Relaxed structures: SbAsTe3

In SbAsTe3, one Sb atom in 6 was replaced by Si, S or Pb. All runs used one cell of 30 atoms, in which the atoms and the lattice relaxed.

SbAsTe3 (C2/m), relaxed in r2SCAN+D3(BJ):
{"group": "C2/m", "cell": {"a": 14.73, "b": 4.147, "c": 10.331, "beta": 96.61}, "sites": [["As", "4i", 0.1204, 0.5, 0.4445], ["Sb", "4i", 0.1983, 0, 0.1413], ["Te", "4i", 0.0324, 0, 0.3025], ["Te", "4i", 0.119, 0.5, 0.9545], ["Te", "4i", 0.2202, 0, 0.6518]]}

SbAsTe3 (C2/m), relaxed in rVV10:
{"group": "C2/m", "cell": {"a": 14.712, "b": 4.259, "c": 10.539, "beta": 98.05}, "sites": [["As", "4i", 0.1177, 0.5, 0.4438], ["Sb", "4i", 0.1963, 0, 0.1398], ["Te", "4i", 0.0271, 0, 0.2978], ["Te", "4i", 0.1158, 0.5, 0.9507], ["Te", "4i", 0.2185, 0, 0.6498]]}

SbAsTe3 (C2/m), relaxed in r2SCAN+rVV10:
{"group": "C2/m", "cell": {"a": 14.751, "b": 4.151, "c": 10.334, "beta": 96.55}, "sites": [["As", "4i", 0.1204, 0.5, 0.445], ["Sb", "4i", 0.1982, 0, 0.1413], ["Te", "4i", 0.0324, 0, 0.3027], ["Te", "4i", 0.119, 0.5, 0.9545], ["Te", "4i", 0.2202, 0, 0.6519]]}

Si substituting for Sb in SbAsTe3 (C2/m), 1 in 6, relaxed in r2SCAN+D3(BJ):
30
Lattice="-7.3412 -6.1681 -0.2617 -7.3412 6.1681 -0.2617 1.4704 0 -10.1268" pbc="T T T"
Te -7.689 -4.125 -9.997
Te -7.689 4.125 -9.997
Te -7.831 0 -9.85
Si -10.48 0 -9.051
Sb -3.182 -2.083 -8.846
Sb -3.182 2.083 -8.846
Te -13.028 0 -7.792
Te -5.846 -2.053 -7.315
Te -5.846 2.053 -7.315
Te -9.651 -1.947 -7.103
Te -9.651 1.947 -7.103
Te -2.243 0 -6.721
As -4.777 -4.153 -5.89
As -4.777 4.153 -5.89
As -4.729 0 -5.787
As -8.459 -4.09 -4.863
As -8.459 4.09 -4.863
As -8.379 0 -4.761
Te -10.902 0 -3.937
Te -3.613 -2.092 -3.694
Te -3.613 2.092 -3.694
Te -7.341 -2.075 -3.291
Te -7.341 2.075 -3.291
Te -0.033 0 -3.155
Sb -10.061 -2.023 -1.74
Sb -10.061 2.023 -1.74
Sb -2.756 0 -1.566
Te -5.574 0 -0.695
Te -5.492 -4.302 -0.48
Te -5.492 4.302 -0.48

Si substituting for Sb in SbAsTe3 (C2/m), 1 in 6, relaxed in rVV10:
30
Lattice="-7.2824 -6.3532 -0.1321 -7.2824 6.3532 -0.1321 1.6452 0 -10.3457" pbc="T T T"
Te -7.398 -4.246 -10.002
Te -7.398 4.246 -10.002
Te -7.539 0 -9.876
Si -10.285 0 -9.096
Sb -3.02 -2.153 -8.967
Sb -3.02 2.153 -8.967
Te -12.891 0 -7.708
Te -5.743 -2.119 -7.407
Te -5.743 2.119 -7.407
Te -9.406 -2.036 -6.986
Te -9.406 2.036 -6.986
Te -2.064 0 -6.79
As -4.669 -4.28 -5.913
As -4.669 4.28 -5.913
As -4.627 0 -5.84
As -8.265 -4.207 -4.796
As -8.265 4.207 -4.796
As -8.204 0 -4.7
Te -10.794 0 -3.835
Te -3.543 -2.146 -3.721
Te -3.543 2.146 -3.721
Te -7.15 -2.134 -3.173
Te -7.15 2.134 -3.173
Te 0.091 0 -3.133
Sb -9.922 -2.088 -1.578
Sb -9.922 2.088 -1.578
Sb -2.676 0 -1.536
Te -5.583 0 -0.618
Te -5.495 -4.404 -0.465
Te -5.495 4.404 -0.465

Si substituting for Sb in SbAsTe3 (C2/m), 1 in 6, relaxed in r2SCAN+rVV10:
30
Lattice="-7.3507 -6.175 -0.2636 -7.3507 6.175 -0.2636 1.4701 0 -10.1359" pbc="T T T"
Te -7.699 -4.129 -10.007
Te -7.699 4.129 -10.007
Te -7.846 0 -9.864
Si -10.497 0 -9.062
Sb -3.186 -2.084 -8.853
Sb -3.186 2.084 -8.853
Te -13.049 0 -7.8
Te -5.855 -2.056 -7.325
Te -5.855 2.056 -7.325
Te -9.666 -1.949 -7.11
Te -9.666 1.949 -7.11
Te -2.249 0 -6.727
As -4.786 -4.157 -5.893
As -4.786 4.157 -5.893
As -4.738 0 -5.791
As -8.472 -4.093 -4.872
As -8.472 4.093 -4.872
As -8.392 0 -4.768
Te -10.918 0 -3.942
Te -3.618 -2.092 -3.699
Te -3.618 2.092 -3.699
Te -7.351 -2.077 -3.296
Te -7.351 2.077 -3.296
Te -0.034 0 -3.157
Sb -10.075 -2.026 -1.746
Sb -10.075 2.026 -1.746
Sb -2.758 0 -1.568
Te -5.58 0 -0.693
Te -5.498 -4.305 -0.484
Te -5.498 4.305 -0.484

S substituting for Sb in SbAsTe3 (C2/m), 1 in 6, relaxed in r2SCAN+D3(BJ):
30
Lattice="-7.2168 -6.2306 -0.1758 -7.2168 6.2306 -0.1758 1.565 0 -10.2407" pbc="T T T"
Te -7.372 -4.165 -9.939
Te -7.611 0 -9.895
Te -7.372 4.165 -9.939
S -10.067 0 -9.773
Sb -2.995 -2.07 -8.876
Sb -2.995 2.07 -8.876
Te -12.889 0 -7.456
Te -5.715 -2.105 -7.307
Te -5.715 2.105 -7.307
Te -9.347 -2.042 -6.79
Te -9.347 2.042 -6.79
Te -2.171 0 -6.657
As -4.717 0 -5.864
As -4.651 -4.22 -5.79
As -4.651 4.22 -5.79
As -8.297 -4.016 -4.874
As -8.297 4.016 -4.874
As -8.309 0 -4.796
Te -10.763 0 -3.761
Te -3.494 -2.088 -3.597
Te -3.494 2.088 -3.597
Te -7.17 -2.069 -3.266
Te -7.17 2.069 -3.266
Te 0.008 0 -3.029
Sb -9.78 -2.166 -1.745
Sb -9.78 2.166 -1.745
Sb -2.453 0 -1.536
Te -5.414 -4.048 -0.661
Te -5.414 4.048 -0.661
Te -5.589 0 -0.426

S substituting for Sb in SbAsTe3 (C2/m), 1 in 6, relaxed in rVV10:
30
Lattice="-7.2197 -6.409 -0.0683 -7.2197 6.409 -0.0683 1.7221 0 -10.4077" pbc="T T T"
Te -7.208 -4.295 -9.949
Te -7.382 0 -9.894
Te -7.208 4.295 -9.949
S -9.954 0 -9.668
Sb -2.898 -2.139 -8.973
Sb -2.898 2.139 -8.973
Te -12.836 0 -7.455
Te -5.657 -2.163 -7.365
Te -5.657 2.163 -7.365
Te -9.208 -2.093 -6.755
Te -9.208 2.093 -6.755
Te -2.03 0 -6.717
As -4.639 0 -5.857
As -4.589 -4.347 -5.843
As -4.589 4.347 -5.843
As -8.189 -4.144 -4.799
As -8.189 4.144 -4.799
As -8.188 0 -4.707
Te -10.717 0 -3.679
Te -3.469 -2.16 -3.645
Te -3.469 2.16 -3.645
Te -7.051 -2.15 -3.111
Te -7.051 2.15 -3.111
Te 0.092 0 -3.021
Sb -9.752 -2.212 -1.597
Sb -9.752 2.212 -1.597
Sb -2.456 0 -1.526
Te -5.469 -4.239 -0.592
Te -5.469 4.239 -0.592
Te -5.671 0 -0.385

S substituting for Sb in SbAsTe3 (C2/m), 1 in 6, relaxed in r2SCAN+rVV10:
30
Lattice="-7.2312 -6.2333 -0.1877 -7.2312 6.2333 -0.1877 1.5512 0 -10.2433" pbc="T T T"
Te -7.404 -4.167 -9.959
Te -7.404 4.167 -9.959
Te -7.646 0 -9.915
S -10.108 0 -9.779
Sb -3.015 -2.075 -8.882
Sb -3.015 2.075 -8.882
Te -12.926 0 -7.482
Te -5.734 -2.107 -7.314
Te -5.734 2.107 -7.314
Te -9.375 -2.042 -6.812
Te -9.375 2.042 -6.812
Te -2.185 0 -6.671
As -4.732 0 -5.867
As -4.671 -4.223 -5.798
As -4.671 4.223 -5.798
As -8.319 -4.022 -4.889
As -8.319 4.022 -4.889
As -8.332 0 -4.826
Te -10.787 0 -3.78
Te -3.51 -2.09 -3.602
Te -3.51 2.09 -3.602
Te -7.189 -2.073 -3.287
Te -7.189 2.073 -3.287
Te -0.001 0 -3.039
Sb -9.8 -2.165 -1.762
Sb -9.8 2.165 -1.762
Sb -2.468 0 -1.54
Te -5.423 -4.057 -0.668
Te -5.423 4.057 -0.668
Te -5.602 0 -0.434

Pb substituting for Sb in SbAsTe3 (C2/m), 1 in 6, relaxed in r2SCAN+D3(BJ):
30
Lattice="-7.2795 -6.2365 -0.1626 -7.2795 6.2365 -0.1626 1.5985 0 -10.27" pbc="T T T"
Te -7.45 -4.147 -9.956
Te -7.4 0 -10.035
Te -7.45 4.147 -9.956
Pb -10.392 0 -9.121
Sb -3.026 -2.085 -8.948
Sb -3.026 2.085 -8.948
Te -5.726 -2.074 -7.353
Te -13.071 0 -7.383
Te -5.726 2.074 -7.353
Te -9.453 -2.11 -6.856
Te -9.453 2.11 -6.856
Te -2.173 0 -6.757
As -4.662 0 -5.853
As -4.664 -4.135 -5.807
As -4.664 4.135 -5.807
As -8.304 -4.146 -4.767
As -8.34 0 -4.774
As -8.304 4.146 -4.767
Te -10.818 0 -3.812
Te -3.498 -2.057 -3.655
Te -3.498 2.057 -3.655
Te -7.245 -2.058 -3.284
Te -7.245 2.058 -3.284
Te 0.055 0 -3.074
Sb -9.92 -2.068 -1.656
Sb -9.92 2.068 -1.656
Sb -2.594 0 -1.508
Te -5.5 -4.046 -0.717
Te -5.5 4.046 -0.717
Te -5.441 0 -0.61

Pb substituting for Sb in SbAsTe3 (C2/m), 1 in 6, relaxed in rVV10:
30
Lattice="-7.208 -6.43 -0.0415 -7.208 6.43 -0.0415 1.7593 0 -10.526" pbc="T T T"
Te -7.097 0 -10.11
Te -7.151 -4.28 -10.048
Te -7.151 4.28 -10.048
Sb -2.869 -2.152 -9.102
Pb -10.132 0 -9.125
Sb -2.869 2.152 -9.102
Te -5.619 -2.138 -7.473
Te -5.619 2.138 -7.473
Te -12.889 0 -7.412
Te -9.204 -2.185 -6.82
Te -2.003 0 -6.812
Te -9.204 2.185 -6.82
As -4.567 -4.268 -5.881
As -4.568 0 -5.894
As -4.567 4.268 -5.881
As -8.108 -4.279 -4.722
As -8.113 0 -4.714
As -8.108 4.279 -4.722
Te -10.677 0 -3.757
Te -3.451 -2.124 -3.718
Te -3.451 2.124 -3.718
Te -7.047 -2.121 -3.167
Te -7.047 2.121 -3.167
Te 0.179 0 -3.097
Sb -9.78 -2.129 -1.517
Sb -2.531 0 -1.501
Sb -9.78 2.129 -1.517
Te -5.496 -4.191 -0.628
Te -5.435 0 -0.558
Te -5.496 4.191 -0.628

Pb substituting for Sb in SbAsTe3 (C2/m), 1 in 6, relaxed in r2SCAN+rVV10:
30
Lattice="-7.2742 -6.2494 -0.1613 -7.2742 6.2494 -0.1613 1.5991 0 -10.269" pbc="T T T"
Te -7.439 -4.154 -9.952
Te -7.391 0 -10.031
Te -7.439 4.154 -9.952
Pb -10.384 0 -9.117
Sb -3.028 -2.089 -8.947
Sb -3.028 2.089 -8.947
Te -13.063 0 -7.381
Te -5.722 -2.078 -7.348
Te -5.722 2.078 -7.348
Te -9.44 -2.115 -6.855
Te -9.44 2.115 -6.855
Te -2.166 0 -6.752
As -4.658 -4.145 -5.801
As -4.654 0 -5.839
As -4.658 4.145 -5.801
As -8.298 -4.155 -4.772
As -8.331 0 -4.776
As -8.298 4.155 -4.772
Te -10.812 0 -3.812
Te -3.498 -2.061 -3.657
Te -3.498 2.061 -3.657
Te -7.237 -2.062 -3.282
Te -7.237 2.062 -3.282
Te 0.057 0 -3.075
Sb -9.911 -2.072 -1.653
Sb -9.911 2.072 -1.653
Sb -2.59 0 -1.507
Te -5.501 -4.056 -0.716
Te -5.501 4.056 -0.716
Te -5.442 0 -0.612
